Relaxed structures from a DFT study of these cases:
- tetrakis(ethylmethylamido)hafnium adsorbed on a full inhibitor layer of butanethiol (bound by BuSH → C4H9S* + ½ H2; 5.7 per nm²) on bare Ru(0001)
- the reaction Hf(NEtMe)4 → C12H31HfN4* + H* (by C-H scission; Hf(NEtMe)4 = tetrakis(ethylmethylamido)hafnium) at a full inhibitor layer of butanethiol (bound by BuSH → C4H9S* + ½ H2; 5.7 per nm²) on bare Ru(0001)
- the reaction [C4H9S]* + Hf(NEtMe)4 → NEtMe* + [C4H9S]Hf(NEtMe)3 (Hf(NEtMe)4 = tetrakis(ethylmethylamido)hafnium) at a full inhibitor layer of butanethiol (bound by BuSH → C4H9S* + ½ H2; 5.7 per nm²) on bare Ru(0001)
- the reaction Hf(NEtMe)4 → Hf(NEtMe)3* + NEtMe* (Hf(NEtMe)4 = tetrakis(ethylmethylamido)hafnium) at a full inhibitor layer of butanethiol (bound by BuSH → C4H9S* + ½ H2; 5.7 per nm²) on bare Ru(0001)
- tetrakis(ethylmethylamido)hafnium adsorbed on a full inhibitor layer of butanethiol (bound by BuSH → C4H9S* + ½ H2; 5.7 per nm²), less one molecule per cell, on bare Ru(0001)
- the reaction Hf(NEtMe)4 → C12H31HfN4* + H* (by C-H scission; Hf(NEtMe)4 = tetrakis(ethylmethylamido)hafnium) at a full inhibitor layer of butanethiol (bound by BuSH → C4H9S* + ½ H2; 5.7 per nm²), less one molecule per cell, on bare Ru(0001)
- the reaction Hf(NEtMe)4 → Hf(NEtMe)3* + NEtMe* (Hf(NEtMe)4 = tetrakis(ethylmethylamido)hafnium) at a full inhibitor layer of butanethiol (bound by BuSH → C4H9S* + ½ H2; 5.7 per nm²), less one molecule per cell, on bare Ru(0001)
- the reaction [C4H9S]* + Hf(NEtMe)4 → NEtMe* + [C4H9S]Hf(NEtMe)3 (Hf(NEtMe)4 = tetrakis(ethylmethylamido)hafnium) at a full inhibitor layer of butanethiol (bound by BuSH → C4H9S* + ½ H2; 5.7 per nm²), less one molecule per cell, on bare Ru(0001)

They can include metastable forms and reference structures, such as a clean host or a free molecule. Learned potentials proposed many of the starting structures, and made any amorphous part.

A slab (C32H72Ru100S8), relaxed in r2SCAN+rVV10 with the first 50 atoms held:
212
Lattice="13.485 0 0 -6.7425 11.6784 0 0 0 27.5" pbc="T T F"
Ru 0 1.557 6
Ru 2.697 1.557 6
Ru 5.394 1.557 6
Ru 8.091 1.557 6
Ru 10.788 1.557 6
Ru -1.349 3.893 6
Ru 1.348 3.893 6
Ru 4.045 3.893 6
Ru 6.742 3.893 6
Ru 9.439 3.893 6
Ru -2.697 6.229 6
Ru 0 6.229 6
Ru 2.697 6.229 6
Ru 5.394 6.229 6
Ru 8.091 6.229 6
Ru -4.046 8.564 6
Ru -1.349 8.564 6
Ru 1.348 8.564 6
Ru 4.045 8.564 6
Ru 6.742 8.564 6
Ru -5.394 10.9 6
Ru -2.697 10.9 6
Ru 0 10.9 6
Ru 2.697 10.9 6
Ru 5.394 10.9 6
Ru 1.348 0.779 8.126
Ru 4.045 0.779 8.126
Ru 6.742 0.779 8.126
Ru 9.439 0.779 8.126
Ru 12.136 0.779 8.126
Ru 0 3.114 8.126
Ru 2.697 3.114 8.126
Ru 5.394 3.114 8.126
Ru 8.091 3.114 8.126
Ru 10.788 3.114 8.126
Ru -1.349 5.45 8.126
Ru 1.348 5.45 8.126
Ru 4.045 5.45 8.126
Ru 6.742 5.45 8.126
Ru 9.439 5.45 8.126
Ru -2.697 7.786 8.126
Ru 0 7.786 8.126
Ru 2.697 7.786 8.126
Ru 5.394 7.786 8.126
Ru 8.091 7.786 8.126
Ru -4.046 10.121 8.126
Ru -1.349 10.121 8.126
Ru 1.348 10.121 8.126
Ru 4.045 10.121 8.126
Ru 6.742 10.121 8.126
Ru 5.39 1.558 10.236
Ru 10.791 1.561 10.23
Ru -1.362 3.891 10.243
Ru 4.038 3.895 10.242
Ru 6.735 3.894 10.244
Ru 9.443 3.898 10.243
Ru -2.706 6.243 10.232
Ru -0.004 6.227 10.233
Ru 5.402 6.231 10.236
Ru 8.093 6.226 10.244
Ru -4.047 8.574 10.23
Ru 4.051 8.563 10.238
Ru 6.742 8.565 10.25
Ru 0.008 10.898 10.237
Ru 2.705 10.905 10.246
Ru 8.1 1.549 10.25
Ru 0.011 1.552 10.271
Ru 2.687 1.558 10.271
Ru 1.358 3.89 10.259
Ru 2.698 6.233 10.262
Ru -1.356 8.555 10.263
Ru 1.356 8.558 10.264
Ru -5.388 10.912 10.258
Ru -2.699 10.905 10.266
Ru 5.393 10.897 10.256
Ru 1.346 0.769 12.316
Ru 4.011 0.769 12.338
Ru 6.779 0.773 12.293
Ru 9.427 0.751 12.324
Ru 12.186 0.75 12.341
Ru 0.014 3.112 12.333
Ru 5.415 3.091 12.308
Ru 10.791 3.087 12.305
Ru 8.082 3.156 12.31
Ru 4.05 5.416 12.313
Ru 9.427 5.419 12.318
Ru -1.355 5.453 12.294
Ru 1.303 5.472 12.323
Ru 6.742 5.471 12.275
Ru -2.7 7.764 12.319
Ru 0.008 7.811 12.334
Ru 2.705 7.763 12.334
Ru 5.424 7.764 12.324
Ru 8.06 7.772 12.316
Ru -1.352 10.121 12.302
Ru 1.326 10.123 12.313
Ru 4.053 10.106 12.32
Ru -4.062 10.161 12.344
Ru 6.75 10.158 12.287
Ru 2.7 3.136 12.359
S 5.514 1.517 14.021
S 10.839 1.551 14.027
S -4.101 8.576 13.999
S -0.121 4.768 14.093
S 4.161 8.572 14.059
S 0.107 9.305 14.122
S 3.678 4.193 14.264
S 8.663 4.36 14.279
H 6.432 4.939 15.144
H 7.504 6.344 15.054
H 2.229 5.909 15.167
H 5.94 10.515 15.194
C 7.449 5.291 15.344
H -2.593 5.597 15.453
H -1.654 7.066 15.479
H 1.938 8.647 15.478
C 2.709 5.021 15.583
H 11.43 3.111 15.688
C 0.891 8.835 15.727
H -3.169 10.574 15.717
H 7.027 1.873 15.803
C 5.94 1.983 15.753
C 11.229 2.043 15.768
H 5.669 3.036 15.843
C -0.506 5.291 15.845
C 4.823 8.799 15.794
C -4.452 8.877 15.78
H 8.051 9.357 15.773
H 1.944 4.301 15.883
H 5.655 8.094 15.879
H 4.386 10.888 15.888
H 12.158 1.524 16.014
C -1.778 6.101 15.985
H 0.428 7.892 16.018
C 5.256 10.234 16.007
H 0.373 5.841 16.176
H -4.534 7.894 16.248
H 9.219 2.297 16.449
H -0.55 4.361 16.421
H 4.341 6.116 16.421
C -3.394 9.76 16.414
H 5.349 0.063 16.452
H 4.023 8.49 16.472
H -2.467 9.186 16.529
H 1.089 10.848 16.47
H 4.147 1.313 16.715
C 3.613 5.367 16.747
H 9.898 0.721 16.847
C 5.223 1.104 16.756
C 10.131 1.79 16.78
C 7.865 5.085 16.794
C 0.731 9.872 16.82
H 8.944 5.251 16.877
H 4.186 4.482 17.045
H 7.704 4.036 17.075
H -0.332 9.996 17.053
H 6.372 11.49 17.33
C 5.937 10.485 17.354
C -2.166 6.297 17.454
H -3.11 6.85 17.493
H 7.247 7.037 17.453
H 6.78 9.797 17.462
H 2.2 6.728 17.595
H -4.694 11.004 17.581
H 6.065 5.786 17.741
C 7.136 5.995 17.776
C -3.835 10.348 17.755
H -2.375 5.319 17.9
C 2.815 5.889 17.936
H -0.96 8.032 17.938
H 2.559 9.511 17.885
H 10.816 3.39 18.019
C 10.562 2.333 18.142
C 1.486 9.438 18.076
H -3.037 10.993 18.13
H 6.843 1.171 18.156
C 5.755 1.289 18.176
H 5.813 3.463 18.25
H 2.114 5.112 18.265
H -0.18 6.496 18.325
C -1.137 7.021 18.311
H 1.284 8.381 18.263
H 11.488 1.835 18.455
H -4.987 8.654 18.501
H 4.181 11.035 18.512
C 5.038 10.36 18.577
H 4.652 9.346 18.695
H 5.378 0.479 18.809
C 5.397 2.625 18.812
H 4.375 7.12 18.8
C -4.18 9.316 18.82
H 8.561 2.639 18.916
H 4.312 2.759 18.85
C 3.68 6.335 19.106
H -3.317 8.689 19.053
C 9.508 2.193 19.229
C 7.645 5.842 19.204
H 1.267 11.296 19.175
H 8.713 6.066 19.266
H -1.476 7.105 19.346
C 1.118 10.227 19.321
H 9.323 1.143 19.465
H 4.277 5.506 19.495
H 5.587 10.607 19.489
H 7.501 4.82 19.562
H 0.066 10.078 19.578
H -4.5 9.797 19.746
H 5.778 2.691 19.833
H 7.122 6.512 19.89
H 3.075 6.727 19.926
H 9.82 2.687 20.151
H 1.72 9.917 20.179
